Relaxed structures: Cmc21 BaMgF4(010) on Ia-3d Y3Al5O12(110)

4 cells of BaMgF4(010) on 1 of Y3Al5O12(110), with [201] along [1-1-1]; the film is strained by +3.9% and +3.1% in the plane and −2.3% along its normal. The learned potential PET-MAD placed the film on the substrate, for up to three pairs of terminations. DFT then relaxed up to 6 Å on each side of the interface, with the rest of the substrate held and the rest of the film rigid, and the same atoms of each slab alone.

The strained slab of Cmc21 BaMgF4(010) alone (24 Ba, 96 F and 24 Mg atoms), relaxed in r2SCAN+rVV10:
144
Lattice="10.3752 0 0 -3.4584 9.7819 0 0 0 33.6" pbc="T T F"
F 2.728 0.799 7.072
F -0.731 3.244 7.072
F 6.186 5.69 7.072
F 2.728 8.135 7.072
F 7.926 0.814 7.53
F 4.467 3.259 7.53
F 1.009 5.705 7.53
F -2.45 8.15 7.53
Ba 0.168 0.849 7.936
Ba 7.084 3.295 7.936
Ba 3.626 5.74 7.936
Ba 0.167 8.186 7.936
Mg 3.496 1.883 8.491
Mg 0.037 4.328 8.491
Mg 6.954 6.774 8.491
Mg 3.496 9.219 8.491
F 5.168 0.58 8.7
F 1.709 3.026 8.7
F -1.749 5.471 8.7
F 5.168 7.917 8.7
F 2.449 0.399 9.545
F 9.366 2.845 9.545
F 5.907 5.29 9.545
F 2.449 7.736 9.545
F 7.599 0.349 10.137
F 4.14 2.795 10.137
F 0.682 5.24 10.137
F 7.599 7.685 10.137
F -0.039 0.552 10.857
F 6.878 2.997 10.857
F 3.419 5.443 10.857
F -0.039 7.888 10.857
Mg 8.649 1.835 11.047
Mg 5.191 4.281 11.047
Mg 1.733 6.726 11.047
Mg -1.726 9.171 11.047
Ba 5.318 0.796 11.845
Ba 1.86 3.242 11.845
Ba -1.599 5.687 11.845
Ba 5.318 8.133 11.845
F 2.64 0.675 12.191
F -0.818 3.12 12.191
F 6.099 5.566 12.191
F 2.64 8.011 12.191
F 7.962 0.868 12.594
F 4.503 3.313 12.594
F 1.045 5.759 12.594
F -2.413 8.204 12.594
F 1.048 2.092 14.046
F 7.965 4.537 14.046
F 4.507 6.983 14.046
F 1.048 9.428 14.046
F 6.098 1.899 14.451
F 2.64 4.345 14.451
F -0.818 6.79 14.451
F 6.098 9.236 14.451
Ba 8.782 2.025 14.771
Ba 5.324 4.47 14.771
Ba 1.865 6.916 14.771
Ba -1.593 9.361 14.771
Mg 5.191 0.613 15.587
Mg 1.732 3.059 15.587
Mg -1.726 5.504 15.587
Mg 5.191 7.95 15.587
F 3.418 1.774 15.745
F -0.04 4.219 15.745
F 6.877 6.665 15.745
F 3.418 9.11 15.745
F 0.681 1.573 16.474
F 7.598 4.019 16.474
F 4.14 6.464 16.474
F 0.681 8.91 16.474
F 5.87 1.573 17.126
F 2.412 4.018 17.126
F -1.047 6.464 17.126
F 5.87 8.909 17.126
F 8.605 1.775 17.854
F 5.146 4.22 17.854
F 1.688 6.666 17.854
F -1.77 9.111 17.854
Mg 0.001 0.614 18.013
Mg 6.918 3.059 18.013
Mg 3.46 5.505 18.013
Mg 0.001 7.95 18.013
Ba 3.594 2.023 18.827
Ba 0.135 4.469 18.827
Ba 7.052 6.914 18.827
Ba 3.594 9.36 18.827
F 0.911 1.897 19.151
F 7.828 4.343 19.151
F 4.37 6.788 19.151
F 0.911 9.234 19.151
F 6.233 2.091 19.554
F 2.774 4.536 19.554
F -0.684 6.982 19.554
F 6.233 9.427 19.554
F 2.778 0.869 21.006
F -0.681 3.314 21.006
F 6.236 5.76 21.006
F 2.778 8.205 21.006
F 7.828 0.677 21.412
F 4.369 3.122 21.412
F 0.911 5.568 21.412
F -2.547 8.013 21.412
Ba 0.136 0.802 21.732
Ba 7.053 3.247 21.732
Ba 3.594 5.693 21.732
Ba 0.136 8.138 21.732
Mg 3.464 1.835 22.557
Mg 0.005 4.28 22.557
Mg 6.922 6.726 22.557
Mg 3.464 9.171 22.557
F 5.15 0.55 22.738
F 1.692 2.996 22.738
F -1.767 5.441 22.738
F 5.15 7.887 22.738
F 2.41 0.347 23.456
F 9.327 2.792 23.456
F 5.869 5.238 23.456
F 2.41 7.683 23.456
F 7.636 0.397 24.058
F 4.177 2.842 24.058
F 0.719 5.287 24.058
F 7.636 7.733 24.058
F -0.019 0.581 24.899
F 6.898 3.027 24.899
F 3.44 5.472 24.899
F -0.019 7.918 24.899
Mg 8.685 1.884 25.105
Mg 5.227 4.33 25.105
Mg 1.768 6.775 25.105
Mg -1.69 9.221 25.105
Ba 5.36 0.853 25.665
Ba 1.902 3.299 25.665
Ba -1.557 5.744 25.665
Ba 5.36 8.19 25.665
F 2.741 0.817 26.064
F -0.717 3.262 26.064
F 6.2 5.707 26.064
F 2.741 8.153 26.064
F 7.919 0.803 26.528
F 4.461 3.248 26.528
F 1.002 5.694 26.528
F -2.456 8.139 26.528
